Relaxed surfaces of AgInZrF8 (P-1)

Miller indices refer to the conventional cell with roughly a = 5.7 Å, b = 6.2 Å, c = 8.2 Å, alpha = 91.6°, beta = 97.2°, gamma = 112.4°. A slab's termination, or an adsorbate's site, needn't be the most stable one. Unless it was free, the lattice is the bulk crystal's, which may come from another functional.

A (001) slab (8 Ag, 64 F, 8 In and 8 Zr atoms), relaxed in r2SCAN:
88
Lattice="6.2013 0 0 -1.8667 10.5351 0 0 0 31.3291" pbc="T T F"
Ag 5.431 1.328 7.586
F 1.94 10.124 7.58
F 1.36 2.121 7.707
F 4.98 3.926 7.727
F -0.397 9.217 8.337
F -0.767 6.56 8.498
F 2.362 7.974 9.239
F 1.113 4.669 9.271
F 3.624 1.355 9.364
Zr 1.307 9.832 9.43
Zr 5.261 4.743 9.461
In 1.86 2.598 9.589
In 4.468 8.17 9.628
F 3.507 10.053 9.638
F -0.278 2.732 9.922
F 3.508 3.816 9.919
F 1.537 0.51 10.12
F 3.98 6.2 10.336
F 0.183 8.289 10.519
F -0.282 4.934 11.478
F 1.776 10.132 11.49
Ag 1.785 6.56 11.568
Ag 5.748 1.109 11.681
F 1.68 2.784 11.712
F 3.791 8.278 11.713
F 3.512 4.417 12.505
F -0.6 9.777 12.565
F -0.396 7.064 13.038
F 3.659 1.765 13.057
F -0.011 3.134 13.597
In 5.26 5.04 13.565
F 2.133 8.374 13.618
In 1.196 10.293 13.583
Zr 2.202 3.23 13.677
F 1.346 5.146 13.652
Zr 4.348 8.497 13.694
F 3.462 10.403 13.746
F 3.746 6.539 14.095
F 1.589 1.303 14.15
F 3.903 3.654 14.75
F -0.133 8.918 14.756
F 3.521 0.291 15.627
F -0.508 5.517 15.624
Ag 5.619 1.841 15.662
F 1.51 3.391 15.705
Ag 1.584 7.067 15.667
F 3.682 8.618 15.702
F 3.3 5.255 16.579
F -0.732 10.526 16.573
F 3.457 2.37 17.235
F -0.587 7.606 17.179
Zr 2.855 0.412 17.635
F 1.874 9.041 17.583
F 5.07 0.535 17.711
F -0.344 3.763 17.677
Zr 5.001 5.679 17.652
F 1.013 5.775 17.732
In 4.141 9.151 17.746
In 1.943 3.868 17.764
F 1.398 1.845 18.291
F 3.545 7.144 18.272
F 3.691 4.492 18.824
F -0.265 9.667 18.764
F 3.413 0.631 19.617
F -0.679 6.125 19.617
Ag 1.455 7.8 19.648
Ag 5.418 2.349 19.761
F 3.561 9.312 19.839
F 1.284 3.975 19.851
F 0.819 0.62 20.81
F 3.223 2.709 20.993
F -0.535 8.399 21.209
F 3.695 5.093 21.41
F 1.279 6.177 21.407
In 2.735 0.739 21.701
In -0.859 6.31 21.74
F 1.829 9.391 21.691
Zr 1.942 4.166 21.868
Zr 4.029 9.612 21.899
F 3.579 7.554 21.965
F 4.841 0.935 22.09
F -0.111 4.24 22.058
F 1.769 2.349 22.831
F -0.468 10.227 22.992
F 2.223 4.983 23.602
F -0.358 6.788 23.622
Ag 1.772 7.581 23.743
F 3.396 9.32 23.749

A (001) slab (4 Ag, 32 F, 4 In and 4 Zr atoms), relaxed in r2SCAN with the first 19 atoms held:
44
Lattice="5.696 0 0 -2.3596 5.7349 0 0 0 31.1979" pbc="T T F"
F 0.549 1.877 12.501
F 3.205 3.115 13.062
In 2.345 1.166 13.639
Zr -0.483 3.309 13.575
F 0.947 4.855 13.55
F -1.434 5.305 13.66
F 4.412 1.404 14.194
F 1.208 2.646 14.679
F -1.059 3.615 15.549
Ag 2.362 4.914 15.648
F 2.446 0.477 15.747
F 0.179 1.447 16.618
F 2.671 2.689 17.103
F 0.462 4.523 17.637
Zr 1.87 0.783 17.721
In -0.958 2.926 17.657
F -1.92 4.972 17.747
F 3.878 0.978 18.235
F 0.838 2.215 18.796
F 3.467 1.104 7.594
Ag 3.147 5.695 7.741
F 1.262 2.464 8.307
F 3.858 3.451 8.724
F 1.516 0.043 9.348
Zr 2.931 1.572 9.468
F 1.504 5.262 9.515
In 0.103 3.684 9.625
F 4.931 1.732 10.039
F 1.942 2.998 10.579
F 2.931 0.885 11.491
F -0.62 4.025 11.527
Ag 2.732 5.351 11.83
F 4.113 3.202 19.641
F 1.989 0.071 19.673
Ag 1.769 4.456 20.046
F 5.219 1.033 20.642
F 2.224 2.285 21.153
In 1.34 0.341 21.701
F -0.05 3.99 21.685
F 3.294 4.495 21.775
Zr 4.209 2.464 21.879
F 3.291 0.558 22.395
F 0.182 1.532 22.92
F 3.789 2.874 23.669

A (01-2) slab (6 Ag, 48 F, 6 In and 6 Zr atoms), relaxed in r2SCAN:
66
Lattice="5.696 0 0 -0.0022 13.4086 0 0 0 25.3072" pbc="T T F"
F 5.382 0.689 7.022
F 4.217 3.413 7.162
Ag 0.576 12.028 7.232
F 1.559 10.031 7.268
F 1.419 3.018 7.689
Zr 5.371 2.298 8.192
F 4.193 8.401 8.207
F 2.649 12.611 8.221
F 1.075 7.131 8.368
F 4.466 5.812 8.516
In 2.239 8.863 8.74
Ag 2.516 4.633 9.099
F 3.651 1.712 9.249
F 0.617 0.877 9.498
F 5.654 3.521 9.838
Zr 5.119 7.16 9.783
F 0.428 8.985 9.83
In 2.505 0.134 9.972
F 3 10.312 10.076
F 3.114 7.595 10.229
F 0.883 5.94 10.64
F 4.204 5.516 11.013
F 3.955 12.555 11.066
F 1.49 12.082 11.186
F 2.042 3.78 11.56
F 2.153 1.18 11.777
F 4.385 2.448 11.84
In 5.64 4.26 11.893
F 5.094 7.782 11.892
F 4.934 10.432 11.904
F 1.815 9.101 12.008
Zr 2.927 10.817 12.109
Ag 0 0 12.654
Ag 2.847 6.704 12.654
Zr 2.766 2.592 13.198
F 3.879 4.308 13.299
F 0.76 2.977 13.403
F 0.6 5.627 13.415
In 0.054 9.149 13.415
F 1.309 10.96 13.467
F 3.541 12.229 13.531
F 3.652 9.629 13.747
F 4.203 1.327 14.122
F 1.739 0.853 14.241
F 1.49 7.893 14.294
F 4.811 7.469 14.667
F 2.58 5.813 15.079
F 2.694 3.096 15.231
In 3.189 13.274 15.335
F 5.266 4.423 15.478
Zr 0.574 6.249 15.525
F 0.04 9.888 15.469
F 5.077 12.531 15.809
F 2.043 11.697 16.058
Ag 3.178 8.776 16.209
In 3.454 4.546 16.567
F 1.228 7.597 16.791
F 4.619 6.277 16.939
F 3.045 0.797 17.086
F 1.501 5.007 17.1
Zr 0.322 11.11 17.115
F 4.275 10.391 17.618
F 4.135 3.377 18.039
Ag 5.118 1.381 18.075
F 1.477 9.996 18.145
F 0.311 12.72 18.285

A (1-20) slab (8 Ag, 64 F, 8 In and 8 Zr atoms), relaxed in r2SCAN with the first 34 atoms held:
88
Lattice="8.2475 0 0 1.6384 10.573 0 0 0 26.9476" pbc="T T F"
F 5.611 9.382 11.223
F 9.648 9.371 11.212
F 7.313 7.346 11.283
In 3.54 9.327 11.804
Zr 7.661 9.352 11.821
Ag 0.965 5.811 11.948
Ag 5.089 5.811 11.948
Zr 2.517 2.271 12.074
In 6.638 2.296 12.091
F 2.865 4.277 12.612
F 4.567 2.24 12.673
F 0.529 2.252 12.683
F 6.985 4.321 12.678
F 2.768 0.411 12.976
F 6.917 0.358 12.987
F 4.524 8.025 13.343
F 8.617 8.12 13.264
F 6.619 9.409 13.605
F 2.527 9.314 13.684
F 6.737 6.45 13.972
F 2.587 6.503 13.961
F 2.52 2.54 14.27
F 6.639 2.584 14.335
F 0.728 4.609 14.265
F 4.938 4.621 14.275
In 2.867 4.565 14.856
Zr 6.987 4.59 14.873
Ag 0.292 1.05 15
Ag 4.416 1.05 15
Zr 3.483 8.082 15.127
In 7.603 8.107 15.144
F 1.495 8.063 15.735
F 5.533 8.052 15.725
F 3.831 10.088 15.665
F 3.721 7.663 7.283
F 6.629 8.263 7.525
F 6.827 5.351 7.727
F 6.914 1.866 7.819
F 2.709 5.299 7.753
F 2.622 1.539 8.015
F 0.647 3.532 8.182
F 4.869 3.529 8.157
Ag 5.658 10.214 8.451
Ag 0.447 0.494 8.759
In 2.761 3.442 8.781
Zr 6.868 3.588 8.781
Zr 3.248 6.954 8.977
In 7.311 7.106 9.009
F 1.209 7.183 9.007
F 5.254 6.853 9.523
F 3.442 9.029 9.451
F 7.65 9.123 9.681
F 7.769 5.225 9.938
F 3.422 5.132 10.011
F 7.682 2.273 10.227
F 3.645 2.242 10.352
F 5.783 3.686 10.534
F 1.587 3.449 10.624
F 1.67 0.683 10.876
F 5.779 0.661 10.941
F 3.131 7.321 11.155
F 8.012 10.113 15.793
F 3.725 6.2 16.007
F 7.835 6.178 16.071
F 7.918 3.412 16.324
F 3.722 3.175 16.414
F 5.859 4.619 16.596
F 1.822 4.588 16.72
F 6.083 1.729 16.937
F 1.736 1.636 17.009
F 3.493 8.311 17.267
F 4.251 0.008 17.425
F 7.702 8.405 17.497
F 1.686 10.251 17.94
In 3.832 10.328 17.938
Zr 7.895 10.48 17.971
Zr 2.637 3.273 18.166
In 6.744 3.419 18.167
Ag 9.058 6.367 18.189
Ag 5.485 7.22 18.496
F 0.611 3.329 18.765
F 4.636 3.332 18.79
F 6.883 5.322 18.933
F 2.591 4.995 19.128
F 2.678 1.51 19.221
F 6.796 1.562 19.195
F 4.514 9.171 19.423
F 7.422 9.771 19.665

A (100) slab (8 Ag, 64 F, 8 In and 8 Zr atoms), relaxed in r2SCAN:
88
Lattice="8.2475 0 0 0.5842 12.3889 0 0 0 25.4202" pbc="T T F"
Ag 8.159 4.621 7.346
F 1.735 3.212 7.352
F 6.274 3.257 7.441
F 6.141 9.263 7.383
F 2.518 9.56 7.431
Ag 3.886 11.331 7.705
F 3.978 2.258 8.914
F 8.301 8.469 8.882
F 1.938 0.455 9.077
F 5.935 0.596 9.084
F 7.997 2.202 9.1
F 2.076 6.675 9.117
F 6.374 6.733 9.077
F 4.266 8.372 9.164
Zr 6.299 8.815 9.245
In 1.9 2.632 9.268
Zr 5.993 2.67 9.313
In 2.155 8.822 9.267
F 5.363 10.731 9.409
F 0.869 4.548 9.546
F 5.083 4.518 9.466
F 1.214 10.747 9.56
F 6.969 3.86 10.746
F 2.879 3.972 10.7
F 7.25 10.055 10.662
F 3.192 10.182 10.757
Zr 1.825 5.758 10.992
In 5.937 5.769 10.999
Zr 2.104 11.93 10.998
In 6.241 11.959 10.986
F 3.569 0.124 11.104
F 7.765 0.155 11.098
F 1.525 1.726 11.146
F 3.852 6.33 11.101
F 8.073 6.345 11.127
F 5.557 1.79 11.197
F 1.781 7.962 11.174
F 5.909 7.957 11.186
F 0.944 4.336 12.328
F 1.198 10.537 12.341
F 5.049 4.333 12.427
F 5.377 10.528 12.415
Ag 3.428 2.187 12.749
Ag 7.577 2.196 12.716
Ag 3.765 8.41 12.671
Ag 7.864 8.402 12.704
F 1.816 0.07 13.005
F 2.144 6.264 12.993
F 5.996 0.06 13.079
F 6.25 6.261 13.093
F 1.284 2.64 14.234
F 5.412 2.636 14.246
F 1.636 8.807 14.223
F 3.341 4.268 14.319
F 7.368 4.253 14.293
F 5.669 8.871 14.274
F 7.676 10.442 14.323
F 3.624 10.473 14.317
In 1.256 4.829 14.422
Zr 5.368 4.839 14.429
In 1.537 11.027 14.434
Zr 5.674 11.056 14.422
F 4.002 0.416 14.663
F 4.314 6.626 14.72
F 8.472 6.737 14.674
F 8.191 0.543 14.758
F 6.325 6.049 15.874
F 6.563 12.239 15.861
F 2.11 6.079 15.954
F 2.414 12.255 16.011
Zr 1.2 7.927 16.107
Zr 0.894 1.783 16.176
In 5.038 1.776 16.153
In 5.294 7.965 16.152
F 2.928 2.226 16.257
F 0.82 3.865 16.343
F 5.117 3.923 16.303
F 7.444 8.395 16.321
F 1.258 10.002 16.336
F 5.255 10.143 16.344
F 7.14 2.129 16.538
F 3.215 8.339 16.507
Ag 3.892 11.656 17.715
F 4.675 1.037 17.99
F 1.053 1.335 18.037
F 0.92 7.341 17.979
Ag 7.282 5.977 18.074
F 5.459 7.385 18.068
